Computed properties of YLuMg2P2O2 (P2/m)

This crystal was derived from LuZnPO (R-3m; itself a constructed crystal) by replacing 50% of the Lu by Y in an ordered pattern, then replacing Zn by Mg.

We optimised the atoms and lattice with plane-wave r2SCAN in VASP, keeping the symmetry. We then ran the hybrid HSE06 (VASP) on the result. For comparison we relaxed it with PBEsol (VASP).

Computing times, on virtual CPUs of a shared Intel Xeon server
Method | k-points | One run
r2SCAN (VASP) | 6×4×3 | 5 min on 16 CPUs
PBEsol (VASP) | 6×4×3 | 3.5 min on 4 CPUs
TPSS (VASP) | 6×4×3 | 46 min on 8 CPUs
HSE06 (VASP) | 4×2×2 | 16 min on 16 CPUs
One run is the wall time to compute the 16-atom cell from scratch, at fixed geometry with those k-points, plus any analysis of its bands, orbitals and charges, which differs between methods.

The formation energy's elemental references include orthorhombic P. Optical values are for the mean permittivity over polarisations, from direct transitions, broadened by 0.1 eV or more, and lack excitons, local fields and phonons. They have a k-mesh of their own (8×6×4), which can leave them a few per cent off. For HSE06 they come from the transitions of r2SCAN, all moved by the difference between the direct gaps, which can jump by a few tenths of an eV where that gap changes its k-point or its bands. The onset of absorption is not the band gap. In tests on known crystals, it was typically 23% too low in PBEsol and 8% too low in r2SCAN, but 9% too high with the hybrid HSE06. In tests on transparent crystals, the index at 589 nm was typically 11% too high in PBEsol and 6% too high in r2SCAN, and 3 or 4% off with the hybrid HSE06.

data_YLuMg2P2O2
_symmetry_space_group_name_H-M 'P2/m'
_symmetry_Int_Tables_number 10
_cell_length_a 6.904
_cell_length_b 3.986
_cell_length_c 10.325
_cell_angle_alpha 90
_cell_angle_beta 102.89
_cell_angle_gamma 90
loop_
_atom_site_label
_atom_site_fract_x
_atom_site_fract_y
_atom_site_fract_z
O1 0.1989 0 0.584
O2 0.3099 0.5 0.418
P1 0.1094 0.5 0.826
P2 0.3924 0 0.1747
Mg1 0.6975 0 0.0935
Mg2 0.1981 0.5 0.0933
Y1 0.1233 0 0.3649
Lu1 0.62 0.5 0.3656

Property | r2SCAN | HSE06 | PBEsol
Band gap (eV) | 2.28 | 2.74 | 1.78
Formation energy (eV/atom) | −2.215 | n/a | −2.012
Volume per atom (Å³) | 17.31 | n/a | 17.01
Onset of strong absorption (10 per μm), in eV | 3.73 | 4.16 | 3.25
Reflectance at 589 nm (%) | 21.7 | 20.0 | 26.0
Refractive index at 589 nm | 2.74 | 2.62 | 3.08

In r2SCAN the gap is indirect; the valence edge is mainly P p.

At 0 K, the machine-learned potential MACE-MPA-0+D3(BJ) finds no imaginary vibration in a supercell of 64 atoms.